Relaxed structures from a DFT study of one CO molecule in amorphous SiO2 of low density

They can include metastable forms, forms that only their symmetry keeps from distorting, and reference structures, such as a clean host or a free molecule. Many lattices were held, and may come from another functional. Learned potentials proposed many of the starting structures, and made any amorphous part.

A cell of the film with one added CO (1 C, 73 O and 36 Si atoms), relaxed in r2SCAN+rVV10:
110
Lattice="12.6219 -0.3229 -0.1743 -0.3247 11.9577 0.0603 -0.176 0.0617 12.094" pbc="T T T"
O 12.177 2.63 -0.033
O 9.442 7.745 -0.013
Si 10.412 6.432 0.162
O 2.93 3.046 0.411
O 9.646 5.131 0.749
Si 8.997 9.171 0.652
O 4.262 0.3 0.769
C 12.36 3.338 0.836
O 8.845 0.603 1.032
O 4.881 4.703 1.025
O 11.651 6.877 1.081
Si 8.229 4.505 1.151
O 0.002 10.109 1.225
Si 1.376 10.948 1.169
Si 5.982 9.132 1.333
O 7.59 9.035 1.448
Si 3.6 3.885 1.614
O 10.062 9.605 1.772
O 2.689 10.214 1.837
O 8.408 3.055 1.857
O 1.444 0.323 2.035
O 7.609 5.622 2.147
O 5.285 7.867 2.063
O 5.386 10.463 2.066
Si 3.961 11.227 2.104
O 2.542 4.946 2.166
Si 8.94 1.587 2.318
Si 11.556 9.721 2.298
Si 12.322 7.021 2.533
O 1.309 7.187 2.626
O 4.038 2.871 2.795
O 10.463 1.726 2.86
O 11.963 8.448 3.179
O 11.701 11.01 3.249
Si 2.26 6.056 3.291
O 4.061 -0.009 3.464
Si 0.757 0.252 3.513
O 11.683 5.942 3.529
O 8.101 0.962 3.56
O 6.134 4.124 3.591
Si 5.031 7.517 3.634
Si 7.109 5.384 3.65
O 3.655 6.688 3.804
O 0.293 1.699 4.006
Si 5.053 3.058 4.037
Si 11.453 2 4.111
O 6.292 6.662 4.195
O 11.737 3.556 4.304
O 5.776 1.673 4.408
O 1.412 5.355 4.492
O 4.981 8.871 4.488
O 8.388 4.99 4.557
O 1.44 11.517 4.638
Si -0.2 5.294 4.744
Si 7.041 0.732 4.754
O 6.266 11.142 4.933
Si 2.987 11.86 4.975
O 4.276 3.571 5.361
O 10.818 1.456 5.519
Si 5.227 10.054 5.547
O 3.284 1.239 5.82
O 3.778 10.736 5.825
Si 8.426 4.584 6.115
O 12.129 5.434 6.081
O 7.542 1.204 6.237
O 9.669 3.632 6.477
O 7.088 3.76 6.512
Si 3.922 2.529 6.558
Si 10.646 2.38 6.843
O 8.456 5.982 6.912
O 5.802 9.454 6.917
Si 6.871 2.32 7.234
O 12.072 3.047 7.25
O 5.27 2.109 7.382
O 2.873 3.239 7.542
Si 12.301 4.645 7.476
O 10.061 1.595 8.132
O 1.178 5.203 8.175
Si 7.788 6.444 8.302
O 7.513 8.04 8.335
Si 6.113 8.871 8.375
O 11.187 5.197 8.486
O 6.361 5.696 8.503
Si 2.542 4.455 8.557
O 3.74 5.533 8.583
O 7.607 2.283 8.679
O 4.944 7.856 8.887
Si 5.018 6.268 9.211
Si 9.091 2.11 9.341
O 6.222 10.094 9.418
O 8.795 5.98 9.461
Si 10.129 5.096 9.687
O 9.665 3.539 9.903
O 2.348 3.841 10.036
O 9.033 1.01 10.53
O 3.196 1.408 10.541
O 4.067 11.079 10.593
O 5.177 6.014 10.812
Si 5.579 10.555 10.82
O 4.838 3.423 10.889
O 10.86 5.875 10.901
Si 3.28 2.943 10.984
Si 3.411 0.067 11.392
O 6.504 11.745 11.441
Si 8.418 0.015 11.658
Si 5.481 4.686 11.695
O 8.744 10.467 11.677
O 1.621 11.371 11.743
O 5.481 9.289 11.842
O 7.059 4.448 11.961

A cell of the film with one added CO (1 C, 73 O and 36 Si atoms), relaxed in r2SCAN+rVV10:
110
Lattice="12.6219 -0.3229 -0.1743 -0.3247 11.9577 0.0603 -0.176 0.0617 12.094" pbc="T T T"
O 9.454 7.756 -0.009
Si 10.414 6.434 0.152
O 2.912 3.059 0.402
Si 8.998 9.18 0.65
O 9.64 5.135 0.727
O 4.265 0.299 0.776
O 8.84 0.614 1.027
O 4.846 4.742 1.013
O 11.667 6.858 1.067
Si 8.228 4.508 1.15
O 0.009 10.091 1.24
Si 1.382 10.934 1.178
Si 5.983 9.134 1.332
O 7.591 9.034 1.443
Si 3.576 3.902 1.602
O 10.059 9.629 1.767
O 2.7 10.207 1.843
O 8.419 3.065 1.866
O 1.448 0.305 2.049
O 7.62 5.636 2.143
O 5.281 7.871 2.062
O 5.393 10.465 2.067
Si 3.966 11.227 2.109
O 2.506 4.945 2.174
Si 8.947 1.592 2.317
Si 11.551 9.718 2.303
Si 12.317 7.015 2.528
O 1.308 7.199 2.64
O 4.041 2.887 2.774
O 10.472 1.719 2.856
O 11.93 8.431 3.178
Si 2.256 6.062 3.302
O 11.708 10.994 3.268
O 4.065 -0.01 3.47
Si 0.763 0.237 3.526
O 11.685 5.92 3.51
O 8.109 0.967 3.559
O 6.143 4.131 3.574
Si 7.113 5.395 3.644
Si 5.031 7.523 3.633
O 3.659 6.685 3.8
O 0.298 1.683 4.021
Si 5.056 3.067 4.016
Si 11.458 1.99 4.109
O 6.294 6.669 4.192
O 11.756 3.545 4.294
O 5.778 1.681 4.387
O 1.412 5.37 4.511
O 4.974 8.877 4.489
O 8.392 5.005 4.553
Si 7.039 0.74 4.746
Si -0.201 5.291 4.745
O 1.448 11.507 4.652
O 6.269 11.148 4.927
Si 2.993 11.864 4.982
O 4.28 3.583 5.338
O 10.815 1.458 5.518
Si 5.233 10.06 5.546
O 3.284 1.253 5.812
O 3.789 10.748 5.838
Si 8.426 4.593 6.11
O 12.107 5.436 6.075
O 7.53 1.214 6.232
Si 3.918 2.551 6.541
O 9.663 3.634 6.468
O 7.085 3.772 6.5
Si 10.639 2.382 6.839
O 8.458 5.988 6.913
O 5.815 9.455 6.912
Si 6.863 2.335 7.226
O 12.062 3.052 7.253
O 5.261 2.133 7.374
O 2.865 3.275 7.511
Si 12.284 4.652 7.474
O 10.05 1.596 8.126
O 1.16 5.22 8.174
Si 7.773 6.441 8.298
O 7.506 8.038 8.347
Si 6.109 8.875 8.375
O 11.161 5.205 8.473
O 6.336 5.703 8.467
Si 2.522 4.464 8.553
O 3.716 5.545 8.614
O 7.6 2.299 8.671
O 4.932 7.866 8.881
Si 5.011 6.278 9.208
Si 9.081 2.113 9.336
O 6.214 10.099 9.417
O 8.761 5.958 9.466
Si 10.114 5.097 9.683
O 9.669 3.534 9.905
O 2.313 3.805 10.009
O 9.017 1.012 10.522
O 3.208 1.409 10.549
O 4.056 11.072 10.599
O 5.219 6.038 10.805
Si 5.57 10.554 10.822
O 4.811 3.458 10.878
O 10.852 5.892 10.881
Si 3.263 2.95 10.976
Si 3.409 0.069 11.401
O 6.493 11.744 11.445
C 2.186 7.046 11.462
Si 8.408 0.02 11.656
Si 5.468 4.705 11.696
O 1.961 8.134 11.696
O 8.738 10.474 11.672
O 5.475 9.286 11.841
O 1.618 11.376 11.755
O 7.038 4.434 11.979

A cell of the film with one added CO (1 C, 73 O and 36 Si atoms), relaxed in r2SCAN+rVV10:
110
Lattice="12.6219 -0.3229 -0.1743 -0.3247 11.9577 0.0603 -0.176 0.0617 12.094" pbc="T T T"
O 9.449 7.754 -0.006
Si 10.417 6.438 0.164
O 2.933 3.045 0.407
O 9.649 5.138 0.749
Si 8.998 9.179 0.655
O 4.264 0.302 0.773
O 8.839 0.612 1.032
O 4.869 4.718 1.021
O 11.659 6.874 1.084
Si 8.23 4.515 1.153
O 0.005 10.108 1.235
Si 1.38 10.949 1.178
Si 5.986 9.136 1.337
O 7.594 9.039 1.455
Si 3.588 3.895 1.609
O 10.062 9.621 1.772
O 2.695 10.213 1.84
O 8.406 3.064 1.86
O 1.449 0.319 2.049
O 7.614 5.634 2.149
O 5.288 7.872 2.068
O 5.39 10.467 2.069
Si 3.964 11.229 2.107
O 2.519 4.95 2.155
Si 8.94 1.595 2.319
Si 11.555 9.726 2.303
Si 12.329 7.026 2.537
O 1.314 7.194 2.631
O 4.035 2.888 2.793
O 10.464 1.727 2.86
O 11.952 8.449 3.184
Si 2.261 6.058 3.293
O 11.703 11.008 3.262
O 4.061 -0.007 3.468
Si 0.758 0.25 3.525
O 11.693 5.94 3.529
O 8.101 0.97 3.562
O 6.135 4.137 3.59
Si 5.033 7.519 3.636
Si 7.112 5.395 3.651
O 3.669 6.667 3.796
O 0.293 1.695 4.022
Si 5.052 3.071 4.033
Si 11.451 1.999 4.112
O 6.301 6.675 4.2
O 11.738 3.556 4.298
O 5.774 1.684 4.401
O 1.417 5.337 4.486
O 4.966 8.872 4.494
O 8.392 4.997 4.558
Si -0.192 5.291 4.744
O 1.441 11.514 4.65
Si 7.036 0.74 4.751
O 6.262 11.148 4.927
Si 2.989 11.867 4.98
O 4.278 3.583 5.359
O 10.812 1.461 5.521
Si 5.227 10.059 5.546
O 3.284 1.25 5.817
O 3.78 10.745 5.833
C 1.464 8.315 5.946
Si 8.425 4.59 6.115
O 12.134 5.435 6.081
O 7.531 1.209 6.238
O 9.667 3.639 6.478
O 7.087 3.767 6.51
Si 3.919 2.542 6.554
Si 10.641 2.385 6.844
O 8.454 5.989 6.912
O 5.807 9.461 6.915
O 1.295 8.788 6.964
Si 6.865 2.329 7.234
O 12.067 3.05 7.255
O 5.264 2.124 7.384
O 2.864 3.254 7.532
Si 12.295 4.648 7.481
O 10.053 1.598 8.131
O 1.169 5.211 8.185
Si 7.781 6.447 8.302
O 7.509 8.043 8.34
Si 6.111 8.877 8.375
O 11.174 5.206 8.48
O 6.35 5.703 8.492
Si 2.537 4.462 8.557
O 3.729 5.546 8.582
O 7.603 2.293 8.679
O 4.938 7.865 8.882
Si 5.011 6.277 9.207
Si 9.086 2.116 9.342
O 6.218 10.099 9.419
O 8.78 5.974 9.463
Si 10.123 5.103 9.688
O 9.669 3.54 9.906
O 2.352 3.836 10.031
O 9.027 1.016 10.53
O 3.208 1.408 10.54
O 4.062 11.071 10.601
O 5.177 6.022 10.807
Si 5.576 10.556 10.823
O 4.841 3.432 10.887
O 10.854 5.889 10.895
Si 3.286 2.944 10.982
Si 3.412 0.069 11.397
O 6.497 11.75 11.441
Si 8.412 0.021 11.659
Si 5.477 4.697 11.696
O 8.738 10.474 11.678
O 5.488 9.29 11.845
O 1.619 11.38 11.752
O 7.055 4.461 11.967

A cell of the film with one added CO (1 C, 73 O and 36 Si atoms), relaxed in r2SCAN+rVV10:
110
Lattice="12.6219 -0.3229 -0.1743 -0.3247 11.9577 0.0603 -0.176 0.0617 12.094" pbc="T T T"
O 9.451 7.757 0.008
Si 10.418 6.44 0.177
O 2.931 3.055 0.42
Si 9.008 9.184 0.667
O 4.275 0.308 0.787
O 9.651 5.139 0.758
O 8.855 0.613 1.046
O 4.867 4.728 1.035
O 11.659 6.88 1.097
Si 8.235 4.515 1.166
O 0.02 10.111 1.243
Si 1.394 10.952 1.189
Si 5.998 9.142 1.353
O 7.606 9.053 1.473
Si 3.591 3.897 1.624
O 10.078 9.632 1.777
O 8.414 3.065 1.871
O 2.708 10.216 1.852
O 1.461 0.323 2.057
O 5.306 7.875 2.082
O 5.401 10.472 2.085
Si 3.975 11.235 2.121
O 2.523 4.947 2.185
O 7.619 5.635 2.161
Si 8.953 1.599 2.331
Si 11.569 9.734 2.309
Si 12.326 7.032 2.549
O 1.314 7.201 2.644
O 4.042 2.885 2.802
O 10.477 1.738 2.87
O 11.961 8.458 3.195
Si 2.265 6.068 3.307
O 11.714 11.017 3.268
O 4.071 -0.003 3.481
Si 0.771 0.256 3.534
O 11.694 5.948 3.543
O 8.118 0.971 3.575
O 6.144 4.131 3.592
Si 5.044 7.522 3.649
Si 7.122 5.39 3.662
O 3.664 6.695 3.808
O 0.305 1.701 4.03
Si 5.062 3.067 4.041
Si 11.465 2.008 4.122
O 6.295 6.658 4.219
O 11.761 3.564 4.307
O 5.788 1.683 4.41
C 8.948 8.213 4.423
O 1.422 5.376 4.518
O 4.999 8.875 4.506
O 8.396 4.977 4.568
O 1.451 11.519 4.659
Si 7.051 0.743 4.764
Si -0.19 5.305 4.763
O 6.272 11.155 4.942
Si 2.999 11.864 4.993
O 8.787 9.077 5.143
O 4.29 3.578 5.368
O 10.823 1.471 5.53
Si 5.242 10.063 5.561
O 3.296 1.245 5.834
O 3.79 10.739 5.841
Si 8.433 4.589 6.129
O 12.126 5.443 6.098
O 7.548 1.216 6.248
O 9.676 3.643 6.5
O 7.094 3.771 6.533
Si 3.933 2.539 6.566
Si 10.653 2.389 6.857
O 8.459 5.998 6.913
O 5.82 9.468 6.931
Si 6.878 2.328 7.25
O 12.08 3.054 7.264
O 5.277 2.119 7.396
O 2.881 3.254 7.545
Si 12.307 4.652 7.493
O 10.069 1.601 8.145
O 1.185 5.213 8.186
Si 7.793 6.451 8.309
O 7.525 8.048 8.349
Si 6.127 8.882 8.389
O 11.194 5.204 8.502
O 6.364 5.708 8.506
Si 2.55 4.465 8.565
O 3.744 5.547 8.596
O 7.615 2.289 8.694
O 4.954 7.87 8.898
Si 5.025 6.281 9.221
Si 9.1 2.116 9.355
O 6.235 10.103 9.435
O 8.795 5.975 9.466
Si 10.135 5.103 9.703
O 9.679 3.542 9.921
O 2.356 3.841 10.04
O 9.043 1.017 10.544
O 3.212 1.414 10.556
O 4.078 11.081 10.612
O 5.186 6.027 10.821
Si 5.591 10.562 10.838
O 4.843 3.437 10.905
O 10.86 5.894 10.91
Si 3.287 2.951 10.996
Si 3.425 0.075 11.409
O 6.51 11.757 11.457
Si 8.426 0.025 11.673
Si 5.48 4.702 11.712
O 8.748 10.476 11.687
O 1.634 11.38 11.762
O 5.5 9.296 11.861
O 7.057 4.459 11.983

A cell of the film with one added CO (1 C, 73 O and 36 Si atoms), relaxed in r2SCAN+rVV10:
110
Lattice="12.6219 -0.3229 -0.1743 -0.3247 11.9577 0.0603 -0.176 0.0617 12.094" pbc="T T T"
O 9.465 7.779 -0.031
Si 10.433 6.463 0.143
C 12.308 2.869 0.22
O 2.946 3.079 0.391
Si 9.019 9.202 0.636
O 9.662 5.166 0.728
O 4.282 0.328 0.755
O 8.863 0.635 1.017
O 12.429 3.643 1.043
O 4.895 4.739 1.005
Si 8.248 4.537 1.134
O 11.673 6.905 1.061
O 0.026 10.131 1.214
Si 1.398 10.973 1.157
Si 6.005 9.161 1.318
O 7.613 9.064 1.433
Si 3.618 3.915 1.595
O 8.432 3.088 1.841
O 10.084 9.637 1.755
O 2.713 10.24 1.823
O 1.466 0.347 2.023
O 5.308 7.896 2.049
O 5.409 10.492 2.05
O 7.629 5.654 2.131
Si 3.983 11.255 2.089
O 2.559 4.971 2.156
Si 8.961 1.619 2.302
Si 11.576 9.747 2.284
Si 12.343 7.047 2.514
O 1.33 7.215 2.609
O 10.485 1.752 2.844
O 4.063 2.898 2.771
O 11.978 8.471 3.165
O 11.723 11.033 3.238
Si 2.281 6.086 3.278
O 4.083 0.018 3.45
Si 0.778 0.275 3.501
O 8.122 0.996 3.544
O 11.705 5.963 3.505
O 6.157 4.151 3.572
Si 7.129 5.414 3.634
Si 5.053 7.547 3.618
O 3.676 6.718 3.788
O 0.314 1.721 3.995
Si 5.074 3.086 4.015
Si 11.473 2.025 4.095
O 6.312 6.69 4.181
O 11.764 3.58 4.283
O 5.795 1.702 4.39
O 8.409 5.021 4.54
O 1.433 5.388 4.48
O 5.002 8.902 4.473
O 1.462 11.542 4.625
Si 7.061 0.763 4.737
Si -0.179 5.321 4.727
O 6.289 11.172 4.916
Si 3.009 11.889 4.961
O 4.295 3.601 5.337
O 10.835 1.486 5.504
Si 5.25 10.085 5.531
O 3.303 1.269 5.804
O 3.802 10.767 5.813
Si 8.446 4.615 6.098
O 12.143 5.462 6.063
O 7.559 1.235 6.221
Si 3.941 2.562 6.537
O 9.687 3.663 6.46
O 7.107 3.793 6.494
Si 10.663 2.41 6.827
O 8.475 6.014 6.895
O 5.827 9.485 6.9
Si 6.889 2.353 7.217
O 12.09 3.076 7.233
O 5.287 2.145 7.364
O 2.89 3.276 7.518
Si 12.317 4.674 7.459
O 10.077 1.624 8.115
O 1.193 5.235 8.16
Si 7.804 6.473 8.285
O 7.532 8.069 8.322
Si 6.133 8.902 8.359
Si 2.558 4.487 8.538
O 11.2 5.226 8.467
O 6.375 5.728 8.479
O 3.753 5.568 8.569
O 7.625 2.317 8.662
O 4.961 7.889 8.869
Si 5.035 6.301 9.192
Si 9.109 2.14 9.326
O 8.806 6.004 9.445
O 6.241 10.125 9.402
Si 10.145 5.126 9.67
O 9.685 3.567 9.89
O 2.366 3.865 10.015
O 9.049 1.041 10.513
O 3.219 1.435 10.526
O 4.086 11.105 10.58
O 5.199 6.046 10.793
Si 5.599 10.584 10.806
O 4.856 3.456 10.87
O 10.878 5.907 10.88
Si 3.3 2.972 10.964
Si 3.432 0.095 11.379
O 6.521 11.775 11.427
Si 8.437 0.046 11.643
Si 5.498 4.719 11.678
O 8.762 10.499 11.661
O 1.642 11.399 11.73
O 5.503 9.317 11.827
O 7.075 4.478 11.947

A cell of the film with one added CO (1 C, 73 O and 36 Si atoms), relaxed in r2SCAN+rVV10:
110
Lattice="12.6219 -0.3229 -0.1743 -0.3247 11.9577 0.0603 -0.176 0.0617 12.094" pbc="T T T"
O 9.419 7.709 -0.001
Si 10.382 6.389 0.161
O 2.883 3.014 0.406
O 9.612 5.088 0.737
Si 8.971 9.132 0.663
O 4.24 0.252 0.784
O 8.813 0.569 1.039
O 4.817 4.696 1.022
O 11.632 6.817 1.076
Si 8.199 4.463 1.159
O -0.013 10.045 1.248
Si 1.359 10.89 1.188
Si 5.961 9.089 1.346
O 7.569 8.99 1.466
Si 3.553 3.846 1.611
O 10.041 9.573 1.776
O 8.389 3.02 1.875
O 2.675 10.161 1.855
O 1.424 0.26 2.059
O 5.257 7.825 2.072
O 5.369 10.42 2.079
Si 3.942 11.181 2.119
O 2.485 4.874 2.209
O 7.591 5.592 2.152
Si 8.921 1.549 2.328
Si 11.532 9.667 2.312
Si 12.293 6.965 2.533
O 1.282 7.136 2.632
O 4.029 2.822 2.769
O 10.447 1.68 2.865
O 11.917 8.382 3.188
Si 2.23 6.01 3.315
O 11.683 10.945 3.275
O 4.039 -0.057 3.479
Si 0.737 0.19 3.536
O 11.658 5.872 3.517
O 8.088 0.922 3.572
O 6.12 4.079 3.579
Si 5.004 7.477 3.643
Si 7.086 5.346 3.652
O 3.628 6.645 3.807
O 0.271 1.635 4.031
Si 5.034 3.013 4.018
Si 11.433 1.946 4.119
O 6.263 6.617 4.203
O 11.735 3.5 4.307
O 5.756 1.63 4.4
O 1.384 5.334 4.53
O 4.952 8.83 4.5
Si 12.392 4.926 4.583
O 8.365 4.957 4.561
O 1.422 11.459 4.662
Si 7.018 0.691 4.758
O 6.248 11.099 4.936
Si 2.967 11.818 4.991
O 4.251 3.533 5.335
O 10.787 1.414 5.527
Si 5.209 10.014 5.556
O 3.257 1.205 5.822
O 3.766 10.703 5.846
Si 8.399 4.547 6.117
O 12.073 5.393 6.087
O 7.504 1.165 6.246
Si 3.892 2.507 6.543
O 9.638 3.591 6.477
O 7.06 3.725 6.508
Si 10.612 2.338 6.849
O 8.427 5.944 6.919
O 5.79 9.412 6.923
Si 6.836 2.289 7.237
O 12.036 3.007 7.261
O 5.233 2.092 7.381
O 2.838 3.237 7.508
Si 12.255 4.607 7.484
O 10.022 1.552 8.135
O 1.131 5.177 8.183
Si 7.745 6.394 8.306
O 7.48 7.992 8.355
Si 6.085 8.83 8.385
O 11.132 5.158 8.484
O 6.308 5.657 8.477
Si 2.494 4.419 8.558
O 3.685 5.503 8.627
O 7.572 2.253 8.682
O 4.905 7.822 8.889
Si 4.983 6.234 9.216
Si 9.054 2.067 9.346
O 6.192 10.053 9.428
O 8.733 5.91 9.472
Si 10.085 5.051 9.693
O 9.64 3.488 9.917
O 2.287 3.754 10.011
O 8.993 0.965 10.533
O 3.187 1.36 10.556
O 4.033 11.022 10.611
O 5.186 5.995 10.815
Si 5.548 10.508 10.833
O 4.784 3.414 10.885
O 10.821 5.848 10.89
Si 3.236 2.903 10.981
Si 3.386 0.02 11.409
O 6.468 11.703 11.453
C 2.266 6.968 11.623
O 2.21 8.102 11.646
Si 8.382 -0.025 11.667
Si 5.438 4.661 11.705
O 8.709 10.428 11.688
O 1.593 11.333 11.765
O 5.463 9.241 11.854
O 7.01 4.392 11.987

A cell of the film with one added CO (1 C, 73 O and 36 Si atoms), relaxed in r2SCAN+rVV10:
110
Lattice="12.0063 -0.0987 -0.417 -0.0958 12.1549 0.129 -0.4126 0.1279 12.502" pbc="T T T"
O 10.187 1.194 -0.208
O 7.916 2.52 -0.083
Si 7.582 4.079 -0.048
O 1.84 4.359 -0.011
Si 10.81 10.122 0.095
O 11.822 11.395 0.114
O 8.916 4.94 0.341
O 1.635 7.025 0.277
O 11.696 8.783 0.276
O 7.877 12.05 0.284
O 0.758 1.867 0.492
Si 0.57 3.477 0.499
Si 1.279 8.545 0.702
O 7.229 9.53 0.686
Si 7.124 7.919 0.756
O 6.462 4.319 1.099
O 9.684 10.319 1.242
Si 8.113 10.765 1.253
O 8.517 7.344 1.375
Si 9.118 5.868 1.666
O 5.875 7.521 1.712
O 0.204 3.99 1.969
O 10.67 5.977 2.072
O 1.816 8.7 2.22
Si 6.738 4.473 2.685
O 8.224 5.157 2.836
O 7.689 11.116 2.787
Si -0.018 5.242 2.95
O 1.251 6.236 3.015
Si 5.3 7.024 3.148
O 3.717 7.225 3.235
O 5.597 5.431 3.296
Si 2.15 7.555 3.323
O 6.75 3.004 3.354
O 8.57 1.082 3.995
O 11.752 4.472 3.973
Si 8.33 11.606 4.203
O 6.037 7.853 4.348
O 9.689 10.727 4.402
Si 7.557 2.25 4.532
O 8.66 8.241 4.483
O 11.307 8.582 4.663
O 1.808 8.089 4.81
Si 9.866 9.225 5.002
Si 7.361 7.572 5.232
O 8.366 3.384 5.327
Si 11.417 5.022 5.443
O 7.403 5.955 5.381
O 6.481 1.557 5.523
O 9.886 5.483 5.528
O 7.439 11.34 5.556
Si 0.559 7.978 5.834
Si 8.457 4.867 5.931
O 0.309 6.417 6.172
Si 6.518 0.133 6.294
O 4.981 11.568 6.294
O 11.639 3.811 6.462
O 9.78 9.301 6.621
O 7.404 8.193 6.748
O 3.254 9.639 7.09
O 2.557 12.195 7.211
O 0.883 8.676 7.259
Si 3.796 11.142 7.285
O 8.234 4.721 7.532
O 4.901 4.032 7.579
Si 8.818 8.409 7.558
C 4.703 2.917 7.664
O 6.938 0.439 7.846
O 10.791 1.69 7.884
O 1.359 2.254 7.908
O 9.506 6.968 7.858
Si -0.088 2.959 8.121
Si 2.232 8.889 8.115
Si 1.853 0.763 8.293
Si 8.719 5.787 8.647
O 2.874 7.484 8.616
Si 11.12 0.384 8.807
O 4.416 11.154 8.78
O 0.423 12.048 8.779
O 9.808 11.486 8.908
O 8.672 9.102 8.981
Si 6.959 0.345 9.476
O 2.887 0.883 9.549
O -0.075 3.834 9.469
O 7.544 6.521 9.456
O 1.974 9.763 9.483
O 9.652 4.999 9.674
O 5.012 6.506 9.81
Si 8.887 10.461 9.779
Si 3.555 7.109 10.041
O 7.379 11.011 9.981
Si 11.122 4.607 10.134
Si 4.043 12.081 10.055
O 5.532 0.699 10.195
O 11.43 0.869 10.316
O 8.028 1.291 10.273
Si 6.41 6.317 10.573
O 0.023 6.018 10.825
O 2.675 6.018 10.83
O 3.64 8.443 10.973
Si 2.68 9.749 10.972
O 6.552 4.781 11.083
O 9.613 10.184 11.183
O 3.559 11.085 11.233
O 10.964 3.8 11.525
Si 1.363 5.931 11.742
O 6.521 7.384 11.789
Si 11.281 0.866 11.918
Si 8.213 1.311 11.904
O 1.588 9.664 12.15

A cell of the film with one added CO (1 C, 73 O and 36 Si atoms), relaxed in r2SCAN+rVV10:
110
Lattice="12.0063 -0.0987 -0.417 -0.0958 12.1549 0.129 -0.4126 0.1279 12.502" pbc="T T T"
O 10.2 1.201 -0.217
O 7.921 2.513 -0.08
Si 7.586 4.071 -0.039
O 1.885 4.344 0.018
Si 10.818 10.117 0.105
O 11.828 11.391 0.128
O 1.634 7.005 0.297
O 11.703 8.775 0.277
O 7.896 12.043 0.282
O 8.92 4.93 0.356
O 0.774 1.861 0.493
Si 0.599 3.471 0.504
Si 1.284 8.529 0.713
O 7.244 9.523 0.696
Si 7.137 7.912 0.772
O 6.463 4.307 1.107
O 9.695 10.311 1.256
Si 8.126 10.761 1.257
O 8.523 7.331 1.403
Si 9.121 5.852 1.686
O 5.878 7.521 1.719
O 0.215 3.982 1.971
O 10.672 5.957 2.098
O 1.811 8.688 2.233
Si 6.732 4.462 2.693
O 7.693 11.119 2.788
O 8.223 5.135 2.85
Si -0.01 5.224 2.963
O 1.254 6.224 3.037
O 11.805 0.983 3.245
Si 5.303 7.023 3.155
O 3.72 7.223 3.245
O 5.598 5.431 3.302
Si 2.151 7.547 3.338
O 6.73 2.994 3.364
O 8.559 1.082 4.009
O 11.765 4.436 3.981
Si 8.33 11.605 4.205
O 6.04 7.854 4.354
O 9.694 10.732 4.399
Si 7.53 2.239 4.546
O 8.664 8.244 4.495
O 11.312 8.593 4.68
C -0.154 1.204 4.79
O 1.809 8.085 4.823
Si 9.867 9.233 5.01
Si 7.363 7.575 5.242
O 8.331 3.374 5.349
Si 11.409 5.007 5.441
O 7.398 5.959 5.394
O 6.454 1.526 5.522
O 9.875 5.463 5.5
O 7.445 11.323 5.558
Si 0.558 7.97 5.842
Si 8.45 4.861 5.936
O 0.295 6.408 6.159
Si 6.515 0.105 6.295
O 4.99 11.514 6.301
O 11.617 3.82 6.486
O 9.774 9.324 6.628
O 7.405 8.198 6.758
O 3.267 9.58 7.114
O 2.562 12.137 7.188
O 0.885 8.644 7.279
Si 3.803 11.087 7.29
O 8.249 4.731 7.541
Si 8.823 8.418 7.56
O 6.927 0.428 7.846
O 1.362 2.217 7.833
O 9.525 6.978 7.836
O 10.8 1.677 7.895
Si -0.07 2.93 8.105
Si 2.231 8.85 8.141
Si 1.856 0.737 8.25
Si 8.77 5.789 8.644
O 2.864 7.448 8.663
Si 11.134 0.369 8.813
O 4.415 11.125 8.787
O 0.434 12.031 8.776
O 9.819 11.474 8.917
O 8.682 9.092 8.992
Si 6.962 0.337 9.476
O 2.91 0.897 9.488
O 0.003 3.777 9.472
O 7.617 6.507 9.497
O 1.969 9.742 9.495
O 9.751 5.003 9.624
O 5.068 6.541 9.795
Si 8.895 10.455 9.788
O 7.386 11.005 9.981
Si 4.04 12.08 10.041
Si 11.207 4.59 10.108
Si 3.605 7.115 10.071
O 5.531 0.691 10.185
O 11.451 0.846 10.322
O 8.03 1.285 10.272
Si 6.45 6.318 10.582
O 0.132 5.988 10.787
O 2.781 6.023 10.919
O 3.683 8.472 10.972
Si 2.686 9.75 10.978
O 6.559 4.78 11.093
O 9.615 10.183 11.195
O 3.527 11.113 11.23
O 11.012 3.815 11.515
Si 1.427 5.915 11.767
O 6.546 7.379 11.804
Si 11.294 0.86 11.924
Si 8.224 1.307 11.902
O 1.605 9.642 12.164
